Relaxed structures: CdSe/Zn0.3125Cd0.25Mg0.4375Se on InP(001)

Each layer is strained to the substrate's lattice, and an alloy is one quasirandom cell.

A superlattice of the two layers (Cd29Mg10Se48Zn9), relaxed in r2SCAN:
96
Lattice="8.3226 0 0 0 8.3226 0 0 0 37.0166" pbc="T T T"
Cd 0.019 0.021 0.743
Cd 4.147 0.02 0.794
Cd 0.02 4.141 0.775
Cd 4.148 4.141 0.79
Se 2.068 0.012 2.407
Se 6.259 0.003 2.373
Se 2.079 4.147 2.416
Se 6.251 4.157 2.382
Cd 2.081 2.077 4.04
Cd 6.249 2.078 4.008
Cd 2.081 6.243 4.015
Cd 6.249 6.244 4.001
Se 4.175 2.08 5.639
Se 8.317 2.081 5.645
Se 0 6.241 5.634
Se 4.17 6.241 5.627
Cd 0.002 4.164 7.262
Cd 4.169 4.164 7.258
Cd 0.002 8.319 7.258
Cd 4.168 8.319 7.256
Se 2.085 -0.001 8.875
Se 6.247 -0.001 8.879
Se 2.085 4.161 8.88
Se 6.247 4.162 8.884
Cd 2.08 2.078 10.502
Cd 6.251 2.078 10.504
Cd 2.08 6.244 10.501
Cd 6.251 6.244 10.503
Se 0.004 2.07 12.135
Se 4.165 2.078 12.118
Se 4.166 6.244 12.114
Se 0.003 6.251 12.131
Cd 4.166 4.163 13.732
Cd 8.321 4.163 13.743
Cd 4.167 8.32 13.74
Cd 8.321 8.32 13.777
Se 2.088 4.17 15.35
Se 6.238 4.165 15.362
Se 2.101 8.311 15.378
Se 6.224 8.317 15.391
Cd 2.112 2.095 16.968
Cd 6.205 2.097 16.995
Cd 2.117 6.224 17.004
Cd 6.205 6.224 17.011
Se 0.011 2.038 18.548
Se 0.003 6.288 18.582
Se 4.143 2.154 18.658
Se 4.157 6.157 18.696
Mg 0.016 0.019 20.084
Mg 4.149 0.012 20.07
Cd 0.015 4.148 20.123
Zn 4.137 4.133 20.137
Se 6.238 0.055 21.524
Se 2.089 0.002 21.586
Se 6.125 4.09 21.59
Se 2.19 4.16 21.655
Zn 2.109 2.05 22.985
Zn 6.212 2.045 22.969
Zn 2.113 6.275 22.985
Mg 6.217 6.263 22.954
Se 8.317 2.032 24.292
Se 0.049 6.294 24.323
Se 4.163 1.97 24.377
Se 4.117 6.36 24.407
Zn 4.15 0.011 25.881
Mg 8.316 0.005 25.875
Cd 4.161 4.158 25.86
Cd 8.32 4.153 25.86
Se 6.166 0.002 27.329
Se 2.141 8.268 27.303
Se 2.08 4.215 27.457
Se 6.239 4.17 27.48
Cd 2.115 2.038 28.917
Mg 6.19 2.056 28.892
Mg 2.121 6.278 28.937
Mg 6.198 6.279 28.913
Se 8.256 1.999 30.384
Se 8.317 6.334 30.353
Se 4.208 2.119 30.519
Se 4.164 6.194 30.495
Mg 0.004 0.003 31.949
Cd 0.001 4.169 31.881
Zn 4.148 4.151 31.924
Mg 4.161 8.318 31.953
Se 6.244 0.038 33.416
Se 6.138 4.112 33.378
Se 2.173 4.164 33.406
Se 2.083 8.32 33.443
Zn 2.101 2.086 34.783
Zn 6.222 2.083 34.781
Zn 2.107 6.236 34.792
Mg 6.231 6.228 34.819
Se 0.002 2.099 36.11
Se 4.161 2.081 36.155
Se 0.074 6.224 36.177
Se 4.101 6.24 36.22
